Relaxed crystal structures

ScVO4 (I41/a), relaxed in r2SCAN+rVV10:
{"group": "I4_1/a", "origin": 2, "cell": {"a": 4.841, "c": 10.571}, "sites": [["Sc", "4b", 0, 0.25, 0.625], ["V", "4a", 0, 0.25, 0.125], ["O", "16f", 0.1622, 0.9889, 0.2076]]}
